Relaxed structures from a DFT study of SiHCl2 adsorbed on Si/Ti-terminated C54-TiSi2(131) (axes a < b < c)

They can include metastable forms and reference structures, such as a clean host or a free molecule. Learned potentials proposed many of the starting structures, and made any amorphous part.

A slab (Cl2HSi49Ti24), relaxed in rev-vdW-DF2 with the first 36 atoms held:
76
Lattice="11.2998 0 0 -0.3276 9.7828 0 0 0 25" pbc="T T F"
Ti 2.534 0.134 6.02
Si -0.004 1.211 6
Si 8.731 2.317 6.04
Ti 6.192 3.394 6.02
Si 3.653 4.472 6
Si 1.088 5.578 6.04
Ti 9.849 6.655 6.02
Si 7.311 7.733 6
Si 4.746 8.839 6.04
Si 6.667 0.95 6.575
Si 4.103 2.057 6.615
Ti 1.564 3.134 6.596
Si 10.325 4.211 6.575
Si 7.76 5.317 6.615
Ti 5.221 6.395 6.596
Si 2.682 7.472 6.575
Si 0.117 8.578 6.615
Ti 8.879 9.656 6.596
Si 4.083 0.167 8.302
Si 1.518 1.274 8.342
Ti 10.279 2.351 8.322
Si 7.74 3.428 8.302
Si 5.175 4.535 8.342
Ti 2.636 5.612 8.322
Si 0.098 6.689 8.302
Si 8.832 7.796 8.342
Ti 6.294 8.873 8.322
Si 8.189 1.013 8.918
Ti 5.651 2.09 8.898
Si 3.112 3.168 8.878
Si 0.547 4.274 8.918
Ti 9.308 5.351 8.898
Si 6.769 6.428 8.878
Si 4.204 7.535 8.918
Ti 1.666 8.612 8.898
Si 10.427 9.69 8.878
Si 0.525 2.372 10.602
Si 9.286 3.49 10.629
Si 4.146 5.659 10.588
Si 7.836 8.913 10.624
Si 5.599 0.267 10.7
Ti 3.048 1.326 10.674
Ti 6.698 4.606 10.733
Si 1.603 6.785 10.684
Ti 10.369 7.85 10.663
Ti 9.735 1.042 11.214
Si 7.24 2.152 11.194
Ti 2.088 4.292 11.181
Si 10.889 5.397 11.19
Ti 5.753 7.56 11.204
Si 3.242 8.672 11.172
Si 4.587 3.268 11.273
Si 8.289 6.522 11.326
Si 0.625 9.779 11.279
Ti 7.129 0.295 12.908
Si 4.681 1.302 12.917
Ti 10.821 3.491 12.863
Si 8.46 4.478 12.92
Si 5.448 5.738 12.943
Ti 3.106 6.808 12.874
Si 0.688 7.798 12.87
Si 1.972 2.448 12.951
Si 9.307 8.99 12.981
Si 11.26 1.024 13.512
Ti 6.223 3.332 13.476
Si 3.527 4.314 13.516
Si 1.118 5.31 13.49
Si 7.244 7.638 13.453
Si 4.729 8.633 13.508
Ti 2.22 9.776 13.457
Si 8.783 2.083 13.572
Ti 9.879 6.519 13.646
Si 7.099 5.454 14.686
H 6.58 3.94 15.192
Cl 10.203 6.804 15.842
Cl 6.928 6.088 16.658

A slab (Cl2HSi49Ti24), relaxed in rev-vdW-DF2 with the first 36 atoms held:
76
Lattice="11.2998 0 0 -0.3276 9.7828 0 0 0 25" pbc="T T F"
Ti 2.534 0.134 6.02
Si -0.004 1.211 6
Si 8.731 2.317 6.04
Ti 6.192 3.394 6.02
Si 3.653 4.472 6
Si 1.088 5.578 6.04
Ti 9.849 6.655 6.02
Si 7.311 7.733 6
Si 4.746 8.839 6.04
Si 6.667 0.95 6.575
Si 4.103 2.057 6.615
Ti 1.564 3.134 6.596
Si 10.325 4.211 6.575
Si 7.76 5.317 6.615
Ti 5.221 6.395 6.596
Si 2.682 7.472 6.575
Si 0.117 8.578 6.615
Ti 8.879 9.656 6.596
Si 4.083 0.167 8.302
Si 1.518 1.274 8.342
Ti 10.279 2.351 8.322
Si 7.74 3.428 8.302
Si 5.175 4.535 8.342
Ti 2.636 5.612 8.322
Si 0.098 6.689 8.302
Si 8.832 7.796 8.342
Ti 6.294 8.873 8.322
Si 8.189 1.013 8.918
Ti 5.651 2.09 8.898
Si 3.112 3.168 8.878
Si 0.547 4.274 8.918
Ti 9.308 5.351 8.898
Si 6.769 6.428 8.878
Si 4.204 7.535 8.918
Ti 1.666 8.612 8.898
Si 10.427 9.69 8.878
Si 0.51 2.395 10.618
Si 4.182 5.642 10.649
Ti 10.352 7.855 10.636
Si 7.832 8.912 10.621
Si 5.599 0.248 10.681
Ti 3.047 1.319 10.683
Si 9.247 3.524 10.692
Ti 6.709 4.594 10.687
Si 1.632 6.761 10.666
Si 0.944 0.013 11.25
Ti 9.724 1.045 11.179
Si 7.227 2.144 11.18
Ti 2.092 4.277 11.223
Si 10.866 5.414 11.192
Ti 5.768 7.556 11.184
Si 3.243 8.652 11.202
Si 4.616 3.243 11.28
Si 8.276 6.527 11.3
Si 0.623 7.831 12.732
Ti 7.126 0.27 12.886
Si 4.671 1.234 12.91
Ti 10.787 3.527 12.883
Si 8.339 4.569 12.937
Si 1.952 2.422 12.987
Si 5.641 5.76 13.001
Ti 3.075 6.821 12.98
Si 9.292 8.997 12.953
Ti 6.202 3.257 13.439
Si 3.687 4.25 13.431
Si 1.069 5.355 13.445
Si 11.176 1.054 13.473
Si 8.738 2.105 13.515
Si 7.291 7.567 13.507
Si 4.834 8.549 13.519
Ti 2.212 9.718 13.549
Ti 9.912 6.552 13.566
Si 2.017 7.324 15.25
Cl -0.223 7.124 15.777
Cl 2.021 9.608 15.931
H 2.484 6.927 16.62

A slab (Cl2HSi49Ti24), relaxed in rev-vdW-DF2 with the first 36 atoms held:
76
Lattice="11.2998 0 0 -0.3276 9.7828 0 0 0 25" pbc="T T F"
Ti 2.534 0.134 6.02
Si -0.004 1.211 6
Si 8.731 2.317 6.04
Ti 6.192 3.394 6.02
Si 3.653 4.472 6
Si 1.088 5.578 6.04
Ti 9.849 6.655 6.02
Si 7.311 7.733 6
Si 4.746 8.839 6.04
Si 6.667 0.95 6.575
Si 4.103 2.057 6.615
Ti 1.564 3.134 6.596
Si 10.325 4.211 6.575
Si 7.76 5.317 6.615
Ti 5.221 6.395 6.596
Si 2.682 7.472 6.575
Si 0.117 8.578 6.615
Ti 8.879 9.656 6.596
Si 4.083 0.167 8.302
Si 1.518 1.274 8.342
Ti 10.279 2.351 8.322
Si 7.74 3.428 8.302
Si 5.175 4.535 8.342
Ti 2.636 5.612 8.322
Si 0.098 6.689 8.302
Si 8.832 7.796 8.342
Ti 6.294 8.873 8.322
Si 8.189 1.013 8.918
Ti 5.651 2.09 8.898
Si 3.112 3.168 8.878
Si 0.547 4.274 8.918
Ti 9.308 5.351 8.898
Si 6.769 6.428 8.878
Si 4.204 7.535 8.918
Ti 1.666 8.612 8.898
Si 10.427 9.69 8.878
Si 0.524 2.383 10.65
Ti 6.695 4.59 10.633
Si 4.173 5.652 10.624
Si 7.823 8.915 10.615
Si 5.588 0.263 10.694
Ti 3.051 1.333 10.685
Si 9.277 3.492 10.657
Si 1.613 6.771 10.679
Ti 10.36 7.841 10.677
Ti 9.736 1.013 11.219
Si 7.211 2.149 11.199
Ti 2.103 4.301 11.204
Si 10.88 5.391 11.197
Ti 5.742 7.568 11.19
Si 3.241 8.666 11.184
Si 4.618 3.267 11.306
Si 8.256 6.536 11.252
Si 0.632 9.768 11.271
Si 8.274 4.559 12.709
Ti 7.13 0.259 12.887
Si 4.684 1.309 12.935
Ti 3.14 6.797 12.892
Si 0.677 7.776 12.916
Si 2.004 2.487 12.999
Ti 10.729 3.546 12.974
Si 5.635 5.74 12.955
Si 9.266 8.951 12.988
Si 0.026 0.984 13.416
Ti 2.219 9.779 13.448
Si 8.712 2.089 13.462
Si 3.631 4.315 13.514
Si 1.126 5.35 13.511
Ti 9.842 6.451 13.503
Si 7.238 7.558 13.501
Si 4.76 8.621 13.523
Ti 6.256 3.298 13.57
Si 9.58 4.298 15.15
H 9.327 5.882 15.298
Cl 7.36 3.925 15.749
Cl 10.413 3.988 17.04
